Relaxed point defects in Na3AuGa4Si8O24 (P2)

Each is one defect in a periodic cell, named by the atoms that it adds and removes. Nearby atoms may have rearranged, and its site needn't be the most stable one. Unless it was free, the lattice is the bulk crystal's, which may come from another functional.

One interstitial Ga atom (Au2Ga9Na6O48Si16, charge +3), loosely relaxed in r2SCAN:
81
Lattice="-2.9289 0 -9.1439 5.2969 -8.7622 0.0043 -5.2969 -8.7622 -0.0043" pbc="T T T"
Na -2.886 -0.098 -9.12
O -4.578 -12.089 -8.16
O 0.679 -12.045 -8.176
O -2.01 -10.69 -8.183
O -1.937 -1.943 -8.128
O -6.426 -7.192 -7.873
O 1.516 -7.007 -7.865
O -2.289 -4.708 -7.854
O -4.823 -9.301 -7.833
O 0.307 -9.311 -7.82
O -1.142 -7.057 -7.832
O -3.802 -6.9 -7.836
O -2.148 -13.547 -7.711
Si -2.412 -15.135 -7.337
Si -5.031 -7.823 -7.261
Si 0.188 -7.817 -7.271
Si -2.431 -6.193 -7.287
Si 0.75 -12.127 -6.566
Si -1.984 -10.509 -6.573
Si -4.615 -12.217 -6.535
Si -1.927 -1.809 -6.499
O -3.119 -11.64 -5.983
O -0.658 -11.36 -6.023
O 0.59 -4.951 -5.985
O -0.506 -2.471 -5.962
O 0.369 -13.602 -5.935
O -2.217 -9.123 -5.869
O 3.17 -9.102 -5.888
O -3.251 -2.647 -5.947
Ga -1.628 -13.163 -5.832
O -2.362 -15.045 -5.669
O 0.216 -7.682 -5.635
O -5.087 -7.613 -5.622
O -2.461 -6.358 -5.649
Ga -1.473 -16.655 -4.595
Na 1.211 -9.558 -4.578
Na -4.159 -9.541 -4.616
Ga -1.508 -7.839 -4.604
Ga -4.068 -6.152 -4.594
Ga 1.09 -6.173 -4.582
Au -1.402 -4.337 -4.522
O -3.194 -7.654 -3.558
O 2.138 -7.598 -3.584
O -0.562 -6.389 -3.569
O -0.471 -15.113 -3.469
Au -1.284 -13.241 -3.471
O -0.864 -9.053 -3.291
O -3.545 -4.811 -3.327
O 1.557 -4.818 -3.308
O -2.25 -11.388 -3.239
O 0.415 -11.263 -3.216
O -6.108 -8.995 -3.242
O -2.296 -2.447 -3.223
O 0.397 -2.449 -3.224
Si -3.702 -12.123 -2.666
Si 1.725 -12.1 -2.685
Si -0.924 -10.491 -2.65
Si -0.948 -1.711 -2.651
Si -3.102 -7.847 -1.929
Si 2.104 -7.791 -1.938
Si -0.518 -6.179 -1.932
Si -0.468 -15.135 -1.771
O -3.217 -9.339 -1.373
O 1.912 -9.267 -1.355
O -1.791 -7.06 -1.36
O 0.854 -6.887 -1.382
O -4.415 -7.067 -1.283
O 3.476 -7.136 -1.317
O -0.689 -4.703 -1.337
O -0.607 -13.634 -1.173
O -3.59 -12.064 -1.044
O 1.71 -12.073 -1.04
O -0.93 -10.727 -1.041
O -0.943 -1.883 -1.027
Ga 2.64 -10.492 -0.067
Na -0.025 -8.714 -0.068
Na -2.578 -5.25 -0.05
Ga 0.026 -12.193 -0.036
Ga -2.616 -10.529 -0.001
Na 2.593 -5.241 -0.026
Ga 0.005 -3.47 -0.042

One interstitial Ga atom (Au2Ga9Na6O48Si16, charge +1), loosely relaxed in r2SCAN:
81
Lattice="-2.9289 0 -9.1439 5.2969 -8.7622 0.0043 -5.2969 -8.7622 -0.0043" pbc="T T T"
Ga -2.919 -12.189 -9.136
O -4.615 -12.066 -8.176
O 0.652 -12.04 -8.197
O -2.025 -10.643 -8.194
O -1.982 -1.928 -8.16
O -4.845 -9.279 -7.905
O 0.352 -9.252 -7.878
O -6.387 -7.091 -7.866
O 1.553 -6.954 -7.863
O -3.759 -6.916 -7.858
O -2.287 -4.698 -7.88
O -1.102 -7.008 -7.829
O -2.173 -13.467 -7.672
Si -2.389 -15.043 -7.314
Si -5.019 -7.813 -7.301
Si 0.232 -7.775 -7.282
Si -2.415 -6.178 -7.29
Si 0.701 -12.122 -6.581
Si -2.011 -10.491 -6.571
Si -4.629 -12.161 -6.542
Si -1.973 -1.792 -6.532
O -0.664 -11.311 -6.054
O -3.237 -11.451 -5.997
O 0.601 -4.895 -5.98
O -3.295 -2.622 -5.982
O -0.575 -2.47 -5.998
O 0.414 -13.601 -5.942
O -2.149 -9.067 -5.901
O 3.147 -9.086 -5.919
O -2.363 -15.098 -5.66
O -5.041 -7.679 -5.669
O -2.463 -6.34 -5.651
O 0.252 -7.649 -5.647
Ga -1.549 -13.175 -5.436
Ga -1.442 -16.657 -4.607
Na 1.223 -9.526 -4.573
Ga -1.463 -7.839 -4.591
Ga -4.1 -6.183 -4.59
Ga 1.14 -6.131 -4.593
Na -4.108 -9.571 -4.539
Au -1.447 -4.351 -4.544
O 2.146 -7.593 -3.581
O -0.536 -6.373 -3.579
O -0.35 -15.397 -3.496
O -3.131 -7.665 -3.544
O 0.391 -11.21 -3.275
O -2.535 -10.896 -3.276
O -0.755 -9.003 -3.279
O -3.616 -4.838 -3.3
O 1.464 -4.802 -3.27
O 0.288 -2.563 -3.256
O -0.881 -0.341 -3.302
O -2.361 -2.51 -3.236
Au -1.338 -13.177 -3.102
Si -3.652 -12.051 -2.739
Si 1.632 -12.111 -2.705
Si -1.01 -10.483 -2.736
Si -1.004 -1.789 -2.682
Si -0.438 -15.14 -1.86
Si -3.081 -7.799 -1.909
Si 2.137 -7.786 -1.947
Si -0.473 -6.156 -1.946
O 1.902 -9.251 -1.355
O -1.721 -7.08 -1.364
O 0.907 -6.847 -1.38
O -3.307 -9.232 -1.262
O 3.54 -7.192 -1.333
O -4.339 -6.932 -1.279
O -0.723 -4.714 -1.307
O -0.63 -13.683 -1.085
O 1.644 -12.056 -1.059
O -3.606 -12.015 -1.086
O -0.983 -10.744 -1.107
O -0.986 -1.9 -1.05
Na -0.07 -8.722 -0.168
Ga 2.62 -10.473 -0.067
Na -2.624 -5.237 -0.087
Na 2.574 -5.226 -0.069
Ga -0.005 -3.452 -0.072
Ga -2.65 -10.522 -0.047
Na 0.011 -0.043 -0.032

One interstitial Ga atom (Au2Ga9Na6O48Si16, charge +2, atomic moments summing to 0.9 μB), loosely relaxed in r2SCAN:
81
Lattice="-2.9289 0 -9.1439 5.2969 -8.7622 0.0043 -5.2969 -8.7622 -0.0043" pbc="T T T"
O -4.605 -12.085 -8.172
O 0.655 -12.029 -8.199
O -2.029 -10.652 -8.197
O -1.975 -1.921 -8.146
O -4.828 -9.297 -7.863
O 0.329 -9.266 -7.861
O -6.388 -7.143 -7.87
O 1.535 -6.98 -7.876
O -2.288 -4.694 -7.868
O -1.112 -7.01 -7.822
O -3.764 -6.918 -7.841
O -2.156 -13.518 -7.662
Si -2.396 -15.116 -7.329
Si -5.011 -7.825 -7.275
Si 0.213 -7.787 -7.272
Si -2.418 -6.173 -7.282
Si 0.726 -12.11 -6.586
Si -2.007 -10.472 -6.578
Si -4.626 -12.172 -6.538
Si -1.961 -1.789 -6.518
O -0.665 -11.319 -6.069
O 0.4 -13.596 -5.98
O -3.204 -11.488 -6.004
O 0.617 -4.898 -5.956
O -3.283 -2.618 -5.965
O -0.562 -2.477 -5.985
O -2.162 -9.067 -5.883
O 3.157 -9.089 -5.893
O -2.364 -15.113 -5.675
Ga -1.613 -13.167 -5.73
O -5.049 -7.656 -5.64
O 0.248 -7.647 -5.637
O -2.46 -6.337 -5.64
Ga -1.443 -16.657 -4.588
Na 1.217 -9.552 -4.559
Ga -1.463 -7.817 -4.586
Ga -4.098 -6.177 -4.591
Ga 1.146 -6.138 -4.581
Au -1.459 -4.336 -4.56
Na -4.103 -9.577 -4.541
O 2.151 -7.583 -3.571
O -0.509 -6.344 -3.559
O -0.388 -15.309 -3.465
O -3.14 -7.651 -3.532
Au -1.314 -13.205 -3.417
O -6.131 -9.077 -3.283
O -0.755 -9.005 -3.283
O -3.586 -4.827 -3.319
O 1.653 -4.769 -3.289
O 0.259 -2.588 -3.251
O 0.309 -11.306 -3.244
O -2.49 -10.993 -3.244
O -2.406 -2.442 -3.232
Si 1.636 -12.112 -2.696
Si -3.688 -12.032 -2.699
Si -1.014 -10.458 -2.695
Si -1.022 -1.769 -2.677
Si -3.095 -7.798 -1.896
Si 2.128 -7.778 -1.933
Si -0.488 -6.161 -1.921
Si -0.449 -15.12 -1.815
O 1.898 -9.249 -1.355
O -1.74 -7.069 -1.351
O 0.897 -6.842 -1.368
O -3.29 -9.25 -1.28
O 3.522 -7.165 -1.317
O -4.362 -6.948 -1.259
O -0.701 -4.7 -1.319
O -0.641 -13.622 -1.193
O 1.651 -12.061 -1.052
O -3.612 -12.012 -1.065
O -0.982 -10.717 -1.077
O -0.989 -1.899 -1.05
Ga 2.618 -10.472 -0.068
Na -0.048 -8.711 -0.119
Na -2.607 -5.231 -0.058
Na 2.573 -5.222 -0.07
Ga -0.008 -3.45 -0.052
Ga -0.013 -12.164 -0.043
Ga -2.649 -10.512 -0.017
Na 0 -0.072 -0.037

One interstitial Si atom (Au2Ga8Na6O48Si17, charge +4), loosely relaxed in r2SCAN:
81
Lattice="-2.9289 0 -9.1439 5.2969 -8.7622 0.0043 -5.2969 -8.7622 -0.0043" pbc="T T T"
Ga -5.564 -10.42 -9.098
Ga -2.818 -3.525 -9.081
Ga -0.159 -10.677 -9.023
Na -2.85 -0.079 -9.031
Na -2.841 -8.755 -8.836
O -4.52 -12.013 -8.238
O -1.913 -10.75 -8.132
O -4.565 -3.364 -8.083
O -1.858 -2.008 -8.028
O 0.371 -9.26 -7.915
O -4.895 -9.165 -7.872
O -6.404 -6.928 -7.863
O -1.167 -7.076 -7.84
O 1.499 -6.956 -7.836
O -3.776 -6.807 -7.817
O -2.123 -4.686 -7.777
O -2.573 -13.47 -7.606
Si 0.186 -7.8 -7.307
Si -5.052 -7.694 -7.289
Si -2.447 -15.073 -7.225
Si -2.393 -6.15 -7.228
Si -3.81 -12.592 -6.924
Si -1.866 -10.553 -6.49
Si 0.745 -12.184 -6.429
Si -1.886 -1.891 -6.382
O -2.186 -9.092 -5.96
O -3.136 -11.488 -5.945
O -0.465 -11.163 -5.939
O 3.164 -9.139 -5.892
O -4.807 -4.89 -5.861
O 0.596 -4.727 -5.872
O -3.186 -2.751 -5.865
O -5.095 -7.621 -5.656
O 0.178 -7.639 -5.664
O -0.528 -2.502 -5.652
O -2.467 -15.176 -5.61
O -2.42 -6.327 -5.588
Na 1.103 -9.609 -4.773
Na -4.197 -9.495 -4.736
Ga -1.576 -7.864 -4.666
Ga -1.466 -16.647 -4.642
Ga 1.183 -6.35 -4.623
Ga -4.182 -6.187 -4.619
Si 0.176 -3.571 -4.609
Au -1.362 -13.112 -4.281
Au -1.603 -4.604 -3.76
O -0.565 -15.124 -3.559
O 2.101 -7.67 -3.597
O -3.23 -7.649 -3.574
O 1.429 -4.448 -3.644
O -0.473 -6.338 -3.505
O -0.812 -8.959 -3.355
O -6.123 -9.021 -3.29
O 0.363 -2.437 -3.291
O -2.267 -11.188 -3.241
O 0.381 -11.203 -3.177
O -3.713 -4.874 -3.189
O -2.308 -2.661 -3.232
Si -0.945 -10.377 -2.68
Si 1.571 -12.127 -2.64
Si -3.587 -11.908 -2.615
Si -1.334 -1.507 -2.449
Si 2.209 -7.877 -1.988
Si -0.532 -14.96 -1.913
Si -3.239 -7.826 -1.936
Si -0.473 -6.405 -1.791
O 2.512 -9.458 -1.643
O -3.352 -9.318 -1.355
O 0.781 -7.375 -1.376
O -1.887 -7.082 -1.364
O 3.386 -6.944 -1.381
O -0.637 -13.474 -1.308
O -4.538 -7.007 -1.346
O -0.425 -4.944 -1.161
O 1.72 -12.059 -1.012
O -3.528 -12.041 -1.032
O -0.918 -10.511 -1.049
O -0.866 -2.051 -0.977
Ga -0.041 -12.033 -0.267
Na -2.53 -5.236 -0.031
Na 2.638 -5.211 -0.03

One interstitial Si atom (Au2Ga8Na6O48Si17, charge +3, atomic moments summing to 0.8 μB), loosely relaxed in r2SCAN:
81
Lattice="-2.9289 0 -9.1439 5.2969 -8.7622 0.0043 -5.2969 -8.7622 -0.0043" pbc="T T T"
Ga -5.576 -10.435 -9.106
Na -0.254 -5.183 -9.14
Ga -2.838 -3.547 -9.095
Ga -0.136 -10.637 -9.041
Na -8.145 -8.833 -9.045
Na -2.869 -8.77 -8.888
O -4.493 -11.995 -8.236
O -1.886 -10.716 -8.147
O -4.568 -3.372 -8.094
O -1.858 -2.013 -8.033
O 0.423 -9.277 -7.866
O -4.91 -9.167 -7.883
O -6.401 -6.914 -7.852
O -1.141 -7.1 -7.84
O 1.514 -6.95 -7.831
O -3.776 -6.833 -7.843
O -2.127 -4.719 -7.798
O -2.55 -13.458 -7.592
Si 0.214 -7.81 -7.286
Si -5.055 -7.7 -7.292
Si -2.388 -6.188 -7.255
Si -2.443 -15.058 -7.205
Si -3.789 -12.564 -6.909
Si -1.828 -10.534 -6.503
Si 0.76 -12.186 -6.443
Si -1.868 -1.888 -6.386
O -3.084 -11.464 -5.961
O -2.146 -9.08 -5.959
O -0.442 -11.166 -5.943
O 3.174 -9.142 -5.874
O -4.792 -4.89 -5.864
O 0.627 -4.732 -5.901
O -3.172 -2.751 -5.889
O -5.095 -7.633 -5.657
O 0.209 -7.646 -5.652
O -0.475 -2.467 -5.704
O -2.466 -15.187 -5.591
O -2.453 -6.405 -5.627
Na 1.136 -9.637 -4.702
Na -4.179 -9.537 -4.749
Ga -1.462 -16.658 -4.612
Ga -1.538 -7.863 -4.637
Ga 1.182 -6.35 -4.582
Ga -4.194 -6.201 -4.627
Si 0.024 -3.64 -4.626
Au -1.411 -13.117 -4.303
Au -1.767 -4.694 -3.94
O -0.558 -15.101 -3.561
O 2.131 -7.68 -3.557
O -3.224 -7.647 -3.568
O 1.37 -4.462 -3.647
O -0.404 -6.491 -3.471
O -0.824 -9.03 -3.374
O 0.267 -2.467 -3.273
O 0.308 -11.292 -3.174
O -2.349 -11.191 -3.239
O -6.066 -8.973 -3.24
O -3.754 -4.859 -3.162
O -2.424 -2.418 -3.229
Si 1.612 -12.082 -2.66
Si -0.99 -10.434 -2.692
Si -3.666 -11.933 -2.629
Si -1.283 -1.506 -2.463
Si -0.51 -14.919 -1.915
Si -3.234 -7.82 -1.931
Si 2.229 -7.838 -1.935
Si -0.467 -6.406 -1.808
O 2.558 -9.377 -1.516
O -1.871 -7.108 -1.355
O 3.4 -6.87 -1.376
O -0.623 -13.448 -1.285
O -3.376 -9.306 -1.34
O 0.807 -7.33 -1.318
O -4.521 -6.976 -1.344
O -0.459 -4.937 -1.187
O -0.946 -10.522 -1.058
O -3.553 -12.053 -1.041
O 1.737 -12.025 -1.022
O -0.854 -2.053 -0.973
Ga -0.014 -12.008 -0.269
Na -2.553 -5.226 -0.082

One interstitial Au atom (Au3Ga8Na6O48Si16, charge +1), loosely relaxed in r2SCAN:
81
Lattice="-2.9289 0 -9.1439 5.2969 -8.7622 0.0043 -5.2969 -8.7622 -0.0043" pbc="T T T"
Ga -5.531 -10.497 -9.144
Na -2.874 -8.753 -9.077
Na -0.269 -5.243 -9.093
O -4.587 -12.026 -8.12
O -1.936 -10.792 -8.08
O -4.491 -3.197 -8.087
O -1.892 -1.909 -8.128
O -2.461 -13.688 -7.931
O 0.336 -9.307 -7.881
O -4.817 -9.216 -7.875
O -6.577 -7.256 -7.901
O 1.322 -7 -7.926
O -2.2 -4.737 -7.859
O -1.299 -7.18 -7.842
O -3.932 -6.758 -7.827
Si -2.599 -15.214 -7.33
Si 0.075 -7.862 -7.28
Si -5.124 -7.766 -7.282
Si -2.491 -6.19 -7.267
Au -0.964 -13.522 -6.566
Si -4.549 -12.139 -6.484
Si -1.816 -1.709 -6.512
Si 0.852 -11.909 -6.447
Si -1.912 -10.571 -6.448
O -5.708 -11.092 -5.955
O -2.051 -0.243 -5.954
O -3.133 -11.545 -5.911
O -0.411 -10.991 -5.879
O -2.24 -9.117 -5.878
O 0.474 -4.856 -5.908
O -3.096 -2.497 -5.888
O -2.62 -15.261 -5.69
O 0.146 -7.696 -5.656
O -4.453 -4.618 -5.691
O -5.119 -7.541 -5.648
O -2.463 -6.401 -5.635
Na -4.201 -9.579 -4.677
Ga -1.517 -16.605 -4.582
Na 1.187 -9.553 -4.582
Ga -1.507 -7.9 -4.594
Ga 1.092 -6.148 -4.592
Au -1.449 -4.325 -4.586
Ga -4.035 -6.174 -4.511
Au -1.362 -13.215 -3.942
O -3.207 -7.715 -3.555
O 2.079 -7.66 -3.556
O -0.559 -6.412 -3.559
O -0.49 -15.157 -3.526
O -0.813 -9.107 -3.297
O -0.869 -0.321 -3.3
O -2.283 -11.324 -3.194
O 0.429 -11.35 -3.16
O 1.592 -4.868 -3.229
O -2.277 -2.589 -3.18
O 0.41 -2.508 -3.202
O -3.52 -4.945 -3.118
Si -0.943 -1.776 -2.657
Si 1.719 -12.188 -2.612
Si -3.647 -12.143 -2.645
Si -0.913 -10.547 -2.647
Si -0.53 -15.016 -1.856
Si -3.176 -7.833 -1.916
Si 2.081 -7.809 -1.921
Si -0.539 -6.205 -1.924
O -1.85 -7.052 -1.375
O 3.43 -7.06 -1.376
O 0.791 -6.965 -1.354
O -3.29 -9.304 -1.317
O 1.947 -9.282 -1.311
O -4.499 -7.028 -1.341
O -0.685 -4.74 -1.287
O -0.666 -13.546 -1.239
O -3.57 -12.068 -1.016
O 1.722 -12.084 -0.97
O -0.911 -10.682 -1.017
O -0.935 -1.914 -1.029
Na -2.632 -5.278 -0.138
Ga -0.019 -12.201 -0.029
Ga 2.655 -10.537 -0.03
Ga 0.049 -3.485 -0.008
Na -0.01 -0.076 -0.009

One interstitial Au atom (Au3Ga8Na6O48Si16, charge +2, atomic moments summing to 1 μB), loosely relaxed in r2SCAN:
81
Lattice="-2.9289 0 -9.1439 5.2969 -8.7622 0.0043 -5.2969 -8.7622 -0.0043" pbc="T T T"
O -4.63 -12.048 -8.168
O -2.01 -10.712 -8.157
O -1.974 -1.893 -8.16
O 0.66 -12.041 -8.149
O -2.294 -13.627 -7.983
O -4.839 -9.261 -7.858
O -6.422 -7.155 -7.877
O 1.478 -7.054 -7.917
O -2.247 -4.694 -7.874
O 0.288 -9.318 -7.825
O -1.152 -7.047 -7.841
O -3.793 -6.878 -7.826
Si -2.464 -15.142 -7.409
Si -5.037 -7.791 -7.264
Si 0.161 -7.827 -7.272
Si -2.426 -6.164 -7.273
Si -4.659 -12.102 -6.531
Si 0.745 -12.104 -6.525
Si -2.015 -10.476 -6.546
Si -1.983 -1.73 -6.533
O -3.35 -11.268 -5.982
O -0.668 -11.318 -5.97
O 0.592 -4.843 -5.968
O -3.317 -2.48 -5.962
O -0.625 -2.45 -5.971
O -2.117 -9.034 -5.914
O 3.17 -9.02 -5.93
O -4.55 -4.815 -5.908
Au -1.715 -13.235 -5.813
O -2.491 -15.162 -5.724
O -5.079 -7.589 -5.626
O 0.233 -7.644 -5.643
O -2.396 -6.359 -5.638
Ga -1.471 -16.638 -4.599
Na -4.146 -9.521 -4.621
Na 1.203 -9.522 -4.576
Ga -1.47 -7.816 -4.6
Ga -4.031 -6.12 -4.595
Ga 1.091 -6.121 -4.604
Au -1.47 -4.316 -4.602
O -3.175 -7.643 -3.557
O 2.137 -7.59 -3.573
O -0.543 -6.36 -3.562
O -0.449 -15.163 -3.473
Au -1.227 -13.231 -3.384
O -6.112 -9.02 -3.266
O -0.829 -9.035 -3.284
O 1.61 -4.815 -3.29
O -2.271 -11.322 -3.228
O 0.411 -11.267 -3.216
O -3.533 -4.842 -3.232
O -2.314 -2.452 -3.229
O 0.377 -2.482 -3.237
Si -3.686 -12.106 -2.673
Si 1.718 -12.102 -2.668
Si -0.926 -10.478 -2.652
Si -0.957 -1.731 -2.664
Si -3.101 -7.827 -1.928
Si 2.096 -7.792 -1.935
Si -0.514 -6.164 -1.927
Si -0.476 -15.144 -1.788
O -3.228 -9.318 -1.376
O -1.789 -7.046 -1.358
O 0.853 -6.879 -1.372
O 1.9 -9.263 -1.343
O 3.481 -7.156 -1.321
O -4.417 -7.052 -1.28
O -0.693 -4.695 -1.324
O -0.649 -13.628 -1.215
O -3.601 -12.041 -1.049
O 1.689 -12.049 -1.031
O -0.929 -10.712 -1.041
O -0.966 -1.893 -1.038
Ga -0.005 -12.193 -0.027
Ga -2.631 -10.508 -0.006
Ga 2.62 -10.509 -0.049
Na -0.005 -8.706 -0.027
Na -2.606 -5.228 -0.046
Na 2.594 -5.229 -0.008
Ga -0.005 -3.461 -0.027
Na -0.005 -0.09 -0.028

O in place of one Na atom (Au2Ga8Na5O49Si16, charge -1), loosely relaxed in r2SCAN:
80
Lattice="-2.9289 0 -9.1439 5.2969 -8.7622 0.0043 -5.2969 -8.7622 -0.0043" pbc="T T T"
Na -8.153 -8.725 -9.074
Na -0.23 -5.225 -9.106
O -2.244 -13.789 -8.534
O -4.545 -12.086 -8.154
O -1.966 -1.982 -8.155
O 0.649 -12.046 -8.122
O -1.983 -10.697 -8.118
O -4.875 -9.276 -7.871
O 0.455 -9.217 -7.904
O -2.265 -4.761 -7.901
O -6.471 -7.169 -7.77
O -1.137 -7.08 -7.811
O -3.782 -6.944 -7.811
O 1.483 -6.822 -7.799
Si -2.371 -14.899 -7.262
Si -5.076 -7.802 -7.267
Si 0.256 -7.762 -7.27
Si -2.429 -6.222 -7.277
O -1.998 -13.342 -6.672
Si -4.556 -12.177 -6.513
Si 0.618 -12.104 -6.498
Si -1.998 -10.518 -6.491
Si -1.969 -1.898 -6.517
O -0.551 -11.086 -5.96
O -3.268 -2.734 -5.972
O -0.583 -2.579 -6.004
O -3.332 -11.285 -5.914
O -2.183 -9.048 -5.889
O 0.593 -4.896 -5.905
O -2.124 -0.48 -5.828
O 0.415 -13.522 -5.696
O -2.531 -15.439 -5.635
O -5.049 -7.673 -5.62
O 0.201 -7.696 -5.629
O -2.465 -6.356 -5.634
Au -1.472 -13.322 -4.673
Ga -1.48 -16.701 -4.604
Na -4.101 -9.572 -4.565
Na 1.187 -9.618 -4.628
Ga -1.462 -7.872 -4.582
Ga 1.192 -6.238 -4.627
Au -1.412 -4.373 -4.554
Ga -4.085 -6.189 -4.545
O -0.468 -15.186 -3.536
O -3.302 -13.534 -3.485
O -3.141 -7.662 -3.519
O 2.12 -7.703 -3.494
O -0.452 -6.387 -3.54
O 0.364 -11.403 -3.265
O -6.048 -9.101 -3.286
O -0.73 -9.083 -3.307
O -3.455 -4.864 -3.269
O -2.325 -11.158 -3.222
O 0.384 -2.631 -3.219
O -2.322 -2.446 -3.233
Si -3.549 -12.111 -2.7
Si 1.715 -12.133 -2.686
Si -0.912 -10.542 -2.696
Si -0.925 -1.8 -2.664
Si -0.513 -14.955 -1.909
Si -3.159 -7.754 -1.865
Si 2.123 -7.762 -1.865
Si -0.527 -6.177 -1.898
O -0.733 -13.424 -1.503
O -1.778 -7.063 -1.351
O -4.487 -6.95 -1.351
O -0.604 -4.663 -1.429
O -3.314 -9.231 -1.265
O 3.477 -7.012 -1.332
O 0.853 -6.863 -1.326
O 1.957 -9.206 -1.221
O -3.551 -12.089 -1.065
O 1.706 -11.932 -1.081
O -0.922 -10.667 -1.058
O -0.929 -1.919 -1.034
Ga 0.032 -12.215 -0.143
Ga -2.629 -10.523 -0.02
Ga 2.656 -10.518 -0.001
Na -0.006 -8.745 -0.001
Ga -0.049 -3.511 -0.032

O in place of one Na atom (Au2Ga8Na5O49Si16, charge -3), loosely relaxed in r2SCAN:
80
Lattice="-2.9289 0 -9.1439 5.2969 -8.7622 0.0043 -5.2969 -8.7622 -0.0043" pbc="T T T"
Ga -2.902 -12.225 -9.132
Ga -5.597 -10.517 -9.096
Na -2.872 -8.738 -9.141
Na -5.454 -5.201 -9.122
Ga -2.908 -3.417 -9.136
Na -2.909 -0.116 -9.142
O -4.577 -12.094 -8.168
O -1.95 -10.709 -8.108
O -1.919 -1.977 -8.053
O 0.704 -12.052 -8.05
O -2.239 -13.488 -7.868
O -4.834 -9.227 -7.889
O 0.414 -9.228 -7.919
O -6.289 -6.92 -7.868
O -1.066 -7.02 -7.789
O -3.707 -6.928 -7.801
O 1.579 -6.928 -7.838
O -2.228 -4.724 -7.846
Si -2.362 -14.966 -7.286
Si -5.027 -7.775 -7.258
Si 0.288 -7.783 -7.266
Si -2.367 -6.185 -7.235
Si -4.56 -12.216 -6.526
Si -1.974 -10.562 -6.477
O 3.184 -8.799 -6.45
Si 0.753 -12.056 -6.418
Si -1.858 -1.643 -6.299
O -0.572 -2.655 -6.058
O -3.225 -11.475 -5.964
O 0.613 -4.96 -5.976
O -0.557 -11.184 -5.91
O -2.117 -9.073 -5.943
O -3.266 -2.449 -5.869
O -4.636 -4.774 -5.798
O -2.381 -15.076 -5.646
O 0.271 -7.701 -5.628
O -5.047 -7.6 -5.637
O -2.398 -6.363 -5.6
Ga -1.496 -16.707 -4.744
Ga -1.502 -7.91 -4.589
Ga -4.104 -6.194 -4.562
Ga 1.201 -6.151 -4.57
Au -1.434 -13.154 -4.482
Na 1.184 -9.574 -4.512
Au -1.366 -4.341 -4.462
O -1.432 -1.069 -4.477
O 2.167 -7.643 -3.623
O -0.498 -6.414 -3.554
O -0.5 -15.235 -3.534
O -3.155 -7.671 -3.528
O -0.78 -9.134 -3.315
O 1.597 -4.715 -3.323
O -2.263 -11.309 -3.203
O -4.887 -11.031 -3.171
O -3.6 -4.989 -3.151
O 0.413 -11.379 -3.145
O -2.291 -2.76 -3.071
Si -1.078 -1.628 -2.803
Si -3.683 -11.996 -2.698
Si 1.661 -12.266 -2.57
Si -0.923 -10.568 -2.634
O 3.977 -8.818 -2.359
Si 2.417 -7.981 -1.977
Si -0.502 -14.952 -1.904
Si -3.151 -7.793 -1.899
Si -0.402 -6.292 -1.896
O 0.943 -7.066 -1.461
O -0.574 -13.441 -1.368
O -1.766 -7.094 -1.36
O -3.297 -9.245 -1.256
O -4.464 -6.96 -1.327
O 3.398 -6.804 -1.302
O 1.842 -9.316 -1.214
O -0.572 -4.848 -1.219
O -3.587 -12.014 -1.055
O -0.943 -10.665 -1.007
O -0.969 -2.068 -1.037
O 1.708 -12.127 -0.946
Na 2.576 -5.169 -0.071
Ga 2.694 -10.538 -0.034

O in place of one Na atom (Au2Ga8Na5O49Si16, charge -2, atomic moments summing to 0.9 μB), loosely relaxed in r2SCAN:
80
Lattice="-2.9289 0 -9.1439 5.2969 -8.7622 0.0043 -5.2969 -8.7622 -0.0043" pbc="T T T"
Ga -0.256 -10.517 -9.134
Na -2.918 -8.771 -9.133
Na -0.194 -5.225 -9.086
Na -2.847 -17.43 -9.036
O -2.371 -13.936 -8.73
O -4.537 -12.087 -8.136
O 0.675 -12.027 -8.141
O -1.963 -10.717 -8.116
O -1.972 -1.951 -8.144
O -4.891 -9.25 -7.901
O 0.451 -9.231 -7.867
O -2.239 -4.764 -7.897
O -6.456 -7.109 -7.754
O -1.116 -7.081 -7.798
O -3.751 -6.963 -7.826
O 1.487 -6.85 -7.732
Si -2.375 -14.807 -7.303
Si -5.073 -7.777 -7.281
Si -2.416 -6.224 -7.27
Si 0.26 -7.775 -7.229
O -2.127 -13.268 -6.687
Si -4.535 -12.164 -6.495
Si 0.668 -12.168 -6.517
Si -1.963 -10.559 -6.487
Si -1.963 -1.87 -6.508
O -3.262 -2.704 -5.968
O -0.569 -2.54 -6.011
O -3.345 -11.227 -5.895
O -0.538 -11.186 -5.947
O -2.097 -9.076 -5.9
O -4.714 -4.879 -5.9
O 0.558 -4.853 -5.819
O -2.134 -0.446 -5.83
O -2.495 -15.357 -5.611
O -5.029 -7.703 -5.635
O 0.22 -7.696 -5.591
O -2.434 -6.392 -5.635
Au -1.533 -13.235 -4.653
Ga -1.473 -16.662 -4.618
Na -4.093 -9.56 -4.562
Na 1.183 -9.618 -4.625
Ga -1.456 -7.872 -4.574
Ga -4.102 -6.168 -4.601
Ga 1.213 -6.216 -4.58
Au -1.418 -4.374 -4.552
O -0.486 -15.158 -3.595
O -3.146 -7.666 -3.547
O 2.117 -7.718 -3.487
O -0.471 -6.423 -3.522
O 0.387 -11.377 -3.269
O -6.051 -9.087 -3.301
O -0.791 -9.126 -3.3
O 1.81 -4.888 -3.251
O -3.453 -4.846 -3.305
O -2.319 -11.278 -3.201
O 0.397 -2.604 -3.193
O -2.31 -2.44 -3.227
Si 1.723 -12.127 -2.688
Si -0.927 -10.587 -2.684
Si -0.918 -1.778 -2.66
Si -3.592 -12.171 -2.643
Si -0.52 -14.909 -1.961
Si -3.173 -7.761 -1.898
Si 2.126 -7.745 -1.858
Si -0.536 -6.184 -1.889
O -0.75 -13.356 -1.645
O -1.811 -7.053 -1.356
O -4.524 -6.982 -1.434
O -0.613 -4.673 -1.402
O -3.315 -9.236 -1.286
O 3.468 -6.955 -1.348
O 0.823 -6.902 -1.304
O 1.996 -9.191 -1.203
O 1.72 -11.931 -1.084
O -3.564 -12.063 -1.01
O -0.922 -10.682 -1.047
O -0.919 -1.896 -1.031
Ga 0.048 -12.273 -0.143
Ga -2.633 -10.518 -0.015
Ga -0.036 -3.505 -0.02
